Relaxed crystal structures

KLiZn3O4 (Cm), relaxed in HSE06:
{"group": "Cm", "cell": {"a": 11.564, "b": 3.326, "c": 8.139, "beta": 134.49}, "sites": [["K", "2a", 0, 0, 0], ["Li", "2a", 0.1868, 0, 0.8118], ["Zn", "2a", 0.3829, 0, 0.5596], ["Zn", "2a", 0.6396, 0, 0.4655], ["Zn", "2a", 0.8079, 0, 0.1595], ["O", "2a", 0.2448, 0, 0.6368], ["O", "2a", 0.4129, 0, 0.1852], ["O", "2a", 0.6093, 0, 0.8263], ["O", "2a", 0.777, 0, 0.3687]]}

Li2O (Fm-3m), relaxed in HSE06:
{"group": "Fm-3m", "cell": {"a": 4.567}, "sites": [["O", "4a", 0, 0, 0], ["Li", "8c", 0.25, 0.25, 0.25]]}

Li2Zn3O4 (Pmm2), relaxed in HSE06:
{"group": "Pmm2", "cell": {"a": 3.254, "b": 6.584, "c": 4.622}, "sites": [["O", "1a", 0, 0, 0.97], ["Li", "1c", 0.5, 0, 0.2437], ["Li", "1c", 0.5, 0, 0.742], ["O", "2h", 0.5, 0.2492, 0.5323], ["Zn", "2g", 0, 0.2724, 0.776], ["O", "1b", 0, 0.5, 0.0447], ["Zn", "1d", 0.5, 0.5, 0.2937]]}

Li2Zn2O3 (C2/m), relaxed in r2SCAN:
{"group": "C2/m", "cell": {"a": 11.906, "b": 3.371, "c": 4.825, "beta": 121.43}, "sites": [["O", "2a", 0, 0, 0], ["Zn", "4i", 0.1565, 0, 0.9753], ["O", "4i", 0.647, 0, 0.7484], ["Li", "4i", 0.4588, 0, 0.7002]]}

Li2ZnO2 (P42/nmc), relaxed in HSE06:
{"group": "P4_2/nmc", "origin": 1, "cell": {"a": 3.246, "c": 9.146}, "sites": [["Zn", "2a", 0, 0, 0], ["O", "4d", 0, 0.5, 0.1309], ["Li", "4c", 0, 0, 0.2809]]}

Li2Zn4O5 (I-4), relaxed in HSE06:
{"group": "I-4", "cell": {"a": 7.219, "c": 4.614}, "sites": [["Li", "2a", 0, 0, 0], ["Li", "2b", 0, 0, 0.5], ["Zn", "8g", 0.317, 0.8797, 0.4943], ["O", "8g", 0.1939, 0.0919, 0.2739], ["O", "2c", 0, 0.5, 0.25]]}

Li4Zn3O5 (C2), relaxed in r2SCAN:
{"group": "I2", "cell": {"a": 7.018, "b": 4.624, "c": 7.418, "beta": 93.05}, "sites": [["Zn", "2a", 0, 0, 0], ["Zn", "4c", 0.2649, 0.481, 0.0992], ["Li", "4c", 0.1138, -0.0286, 0.6996], ["Li", "4c", 0.0689, 0.4708, 0.6772], ["O", "4c", 0.1977, 0.2307, 0.8863], ["O", "4c", 0.0931, 0.7524, 0.2067], ["O", "2b", 0.5, 0.6782, 0]]}

Li4Zn3O5 (C2), relaxed in HSE06:
{"group": "I2", "cell": {"a": 7.051, "b": 4.628, "c": 7.427, "beta": 92.82}, "sites": [["Zn", "2a", 0, 0, 0], ["Zn", "4c", 0.2664, 0.4822, 0.0998], ["Li", "4c", 0.1141, 0.9731, 0.6995], ["Li", "4c", 0.0702, 0.4724, 0.6774], ["O", "4c", 0.1974, 0.2324, 0.8866], ["O", "4c", 0.0928, 0.7534, 0.2067], ["O", "2b", 0.5, 0.6801, 0]]}
